Relaxed surfaces of Ac2N3LaGa (R-3m)

Miller indices refer to the conventional cell with roughly a = 4.4 Å, c = 55.0 Å. A slab's termination, or an adsorbate's site, needn't be the most stable one. Unless it was free, the lattice is the bulk crystal's, which may come from another functional.

A (0001) slab with Ac2La2N4 beyond the crystal's formula (Ac6Ga2La4N10), relaxed in r2SCAN:
22
Lattice="4.4549 0 0 -2.2275 3.8581 0 0 0 42.1366" pbc="T T F"
Ac 0 2.572 8.059
N 0 0 8.299
N 0 2.572 10.642
La 0 0 10.712
N 0 0 13.349
La 0 2.572 13.331
Ac 0 0 16.038
N 0 2.572 16.024
N 0 0 18.68
Ac 0 2.572 18.845
Ga 0 0 20.749
Ga 2.227 1.286 21.387
Ac 0 2.572 23.292
N 2.227 1.286 23.456
Ac 2.227 1.286 26.098
N 0 2.572 26.112
N 2.227 1.286 28.787
La 0 2.572 28.805
La 2.227 1.286 31.425
N 0 2.572 31.495
N 2.227 1.286 33.837
Ac 0 2.572 34.077

A (0001) slab with Ac4Ga2N4 beyond the crystal's formula (Ac8Ga4La2N10), relaxed in r2SCAN:
24
Lattice="4.4549 0 0 -2.2275 3.8581 0 0 0 43.88" pbc="T T F"
Ac 0 0 7.965
N 0 2.572 8.21
N 0 0 10.478
Ac 0 2.572 10.715
Ga 0 0 12.586
Ga 2.227 1.286 13.226
Ac 0 2.572 15.12
N 2.227 1.286 15.308
N 0 2.572 17.82
Ac 2.227 1.286 17.903
La 0 2.572 20.658
N 2.227 1.286 20.754
N 0 2.572 23.126
La 2.227 1.286 23.222
Ac 0 2.572 25.977
N 2.227 1.286 26.06
N 0 2.572 28.572
Ac 2.227 1.286 28.76
Ga 0 2.572 30.654
Ga 0 0 31.294
Ac 2.227 1.286 33.165
N 0 0 33.402
N 2.227 1.286 35.67
Ac 0 0 35.915

A (0001) slab with Ac4La2N6 beyond the crystal's formula (Ac8Ga2La4N12), relaxed in r2SCAN:
26
Lattice="4.4549 0 0 -2.2275 3.8581 0 0 0 47.5116" pbc="T T F"
Ac 0 0 7.874
N 0 2.572 8.118
N 0 0 10.422
Ac 0 2.572 10.613
La 0 0 13.438
N 0 2.572 13.576
N 0 0 15.877
La 0 2.572 15.993
Ac 0 0 18.76
N 0 2.572 18.864
N 0 0 21.352
Ac 0 2.572 21.541
Ga 0 0 23.434
Ga 2.227 1.286 24.077
Ac 0 2.572 25.971
N 2.227 1.286 26.159
N 0 2.572 28.648
Ac 2.227 1.286 28.752
La 0 2.572 31.518
N 2.227 1.286 31.634
N 0 2.572 33.935
La 2.227 1.286 34.073
Ac 0 2.572 36.899
N 2.227 1.286 37.09
N 0 2.572 39.394
Ac 2.227 1.286 39.638

A (0001) slab with La2N2 beyond the crystal's formula (Ac4Ga2La4N8), relaxed in r2SCAN:
18
Lattice="4.4549 0 0 -2.2275 3.8581 0 0 0 36.4366" pbc="T T F"
La 0 0 7.935
N 0 2.572 8.128
N 0 0 10.285
La 0 2.572 10.451
Ac 0 0 13.235
N 0 2.572 13.365
N 0 0 15.811
Ac 0 2.572 16.012
Ga 0 0 17.899
Ga 2.227 1.286 18.538
Ac 0 2.572 20.425
N 2.227 1.286 20.626
N 0 2.572 23.072
Ac 2.227 1.286 23.202
La 0 2.572 25.985
N 2.227 1.286 26.151
N 0 2.572 28.309
La 2.227 1.286 28.502
